Relaxed surfaces of NiBe2Cu (Fm-3m)

Miller indices refer to the conventional cell with roughly a = 5.3 Å. A slab's termination, or an adsorbate's site, needn't be the most stable one. Unless it was free, the lattice is the bulk crystal's, which may come from another functional.

A (110) slab (14 Be, 7 Cu and 7 Ni atoms), relaxed in r2SCAN:
28
Lattice="3.7229 0 0 0 5.2649 0 0 0 25.3086" pbc="T T F"
Be 1.861 1.248 7.066
Cu 0 2.632 7.101
Be 1.861 4.017 7.066
Ni 0 0 7.186
Be 0 1.314 8.932
Ni 1.861 2.632 8.911
Be 0 3.951 8.932
Cu 1.861 0 8.983
Ni 0 0 10.798
Be 1.861 1.334 10.799
Cu 0 2.632 10.77
Be 1.861 3.93 10.799
Cu 1.861 0 12.654
Be 0 1.336 12.654
Ni 1.861 2.632 12.654
Be 0 3.929 12.654
Ni 0 0 14.511
Be 1.861 1.334 14.509
Cu 0 2.632 14.539
Be 1.861 3.93 14.509
Cu 1.861 0 16.326
Be 0 1.314 16.376
Ni 1.861 2.632 16.397
Be 0 3.951 16.376
Ni 0 0 18.123
Be 1.861 1.248 18.242
Cu 0 2.632 18.208
Be 1.861 4.017 18.242

A (111) slab (20 Be, 10 Cu and 10 Ni atoms), relaxed in r2SCAN:
40
Lattice="3.7229 0 0 0 6.4482 0 0 0 29.3385" pbc="T T F"
Cu 0 2.133 7.291
Be 1.861 0.93 7.872
Be 0 4.368 7.917
Ni 1.861 3.17 8.572
Ni 0 0.047 8.706
Be 1.861 5.339 9.014
Be 0 2.189 9.438
Cu 0 4.352 10.116
Cu 1.861 1.04 10.15
Be 1.861 3.214 10.823
Be 0 0.026 10.926
Ni 0 2.163 11.633
Ni 1.861 5.37 11.574
Be 1.861 1.068 12.414
Be 0 4.315 12.403
Cu 1.861 3.231 13.116
Cu 0 0 13.151
Be 0 2.153 13.924
Be 1.861 5.372 13.903
Ni 1.861 1.075 14.669
Ni 0 4.299 14.669
Be 1.861 3.226 15.436
Be 0 6.445 15.414
Cu 0 2.149 16.187
Cu 1.861 5.367 16.223
Be 1.861 1.082 16.925
Be 0 4.283 16.935
Ni 0 6.435 17.706
Ni 1.861 3.227 17.765
Be 0 2.123 18.412
Be 1.861 5.383 18.516
Cu 1.861 1.11 19.188
Cu 0 4.246 19.223
Be 0 6.409 19.901
Be 1.861 3.259 20.324
Ni 0 2.103 20.633
Ni 1.861 5.428 20.767
Be 0 4.23 21.421
Be 1.861 1.219 21.467
Cu 0 0.017 22.047

A (100) slab (12 Be, 6 Cu and 6 Ni atoms), relaxed in r2SCAN with the first 8 atoms held:
24
Lattice="3.7229 0 0 0 3.7229 0 0 0 28.6185" pbc="T T F"
Be 1.861 0 12.335
Be 0 1.861 12.335
Cu 0 0 13.651
Ni 1.861 1.861 13.651
Be 1.861 0 14.967
Be 0 1.861 14.967
Ni 0 0 16.284
Cu 1.861 1.861 16.284
Be 1.861 0 7.215
Be 0 1.861 7.215
Ni 1.861 1.861 8.29
Cu 0 0 8.386
Be 1.861 0 9.702
Be 0 1.861 9.702
Ni 0 0 11.023
Cu 1.861 1.861 11.004
Be 1.861 0 17.601
Be 0 1.861 17.601
Cu 0 0 18.915
Ni 1.861 1.861 18.895
Be 1.861 0 20.291
Be 0 1.861 20.291
Ni 0 0 21.492
Cu 1.861 1.861 21.582

A (331) slab (36 Be, 18 Cu and 18 Ni atoms), relaxed in r2SCAN:
72
Lattice="7.4457 0 0 1.8614 8.1138 0 0 0 25.0107" pbc="T T F"
Cu 3.714 2.451 7.279
Be 1.793 1.208 7.513
Be 5.636 1.201 7.517
Ni 3.713 0.016 7.785
Ni 1.86 8.012 7.9
Be 3.739 6.867 7.985
Be 7.421 6.895 7.957
Cu 1.839 5.536 8.29
Cu 5.6 5.574 8.288
Be 7.441 4.199 8.566
Be 3.721 4.329 8.578
Be 7.44 1.842 8.895
Ni 1.896 3.016 8.904
Ni 5.544 3.029 8.884
Be 3.729 1.674 9.267
Cu 1.819 0.45 9.562
Cu 5.625 0.44 9.571
Be 5.579 7.265 9.779
Be 1.864 7.198 9.861
Ni 3.724 5.986 10.105
Ni 7.443 5.97 10.069
Be 1.85 4.705 10.391
Be 5.594 4.699 10.381
Cu 7.448 3.386 10.672
Cu 3.719 3.45 10.71
Be 1.884 2.158 11.021
Be 5.559 2.176 10.986
Ni 3.726 0.847 11.305
Ni 7.442 0.884 11.276
Be 3.711 7.686 11.622
Be 7.455 7.652 11.639
Cu 1.86 6.388 11.931
Cu 5.583 6.404 11.887
Be 3.729 5.128 12.215
Be 7.439 5.116 12.181
Ni 1.857 3.844 12.509
Ni 5.589 3.843 12.502
Be 3.716 2.558 12.796
Be 7.453 2.57 12.83
Cu 1.863 1.283 13.124
Cu 5.586 1.299 13.08
Be 3.735 0.001 13.388
Be 7.436 0.034 13.372
Ni 3.72 6.84 13.706
Ni 7.449 6.803 13.734
Be 1.887 5.511 14.025
Be 5.561 5.529 13.989
Cu 3.726 4.236 14.301
Cu 7.444 4.301 14.338
Be 1.851 2.987 14.63
Be 5.596 2.981 14.619
Ni 3.722 1.7 14.906
Ni 7.449 1.717 14.942
Be 5.582 0.489 15.15
Be 1.867 0.422 15.232
Cu 1.821 7.247 15.44
Cu 5.627 7.237 15.448
Be 3.716 6.013 15.744
Ni 1.902 4.658 16.127
Ni 5.55 4.671 16.107
Be 7.452 5.845 16.116
Be 3.724 3.358 16.433
Be 7.45 3.488 16.445
Cu 1.846 2.113 16.723
Cu 5.607 2.151 16.72
Be 3.707 0.82 17.025
Be 7.471 0.791 17.053
Ni 7.447 7.788 17.11
Ni 3.733 7.67 17.225
Be 1.81 6.486 17.493
Be 5.653 6.479 17.498
Cu 3.732 5.236 17.732
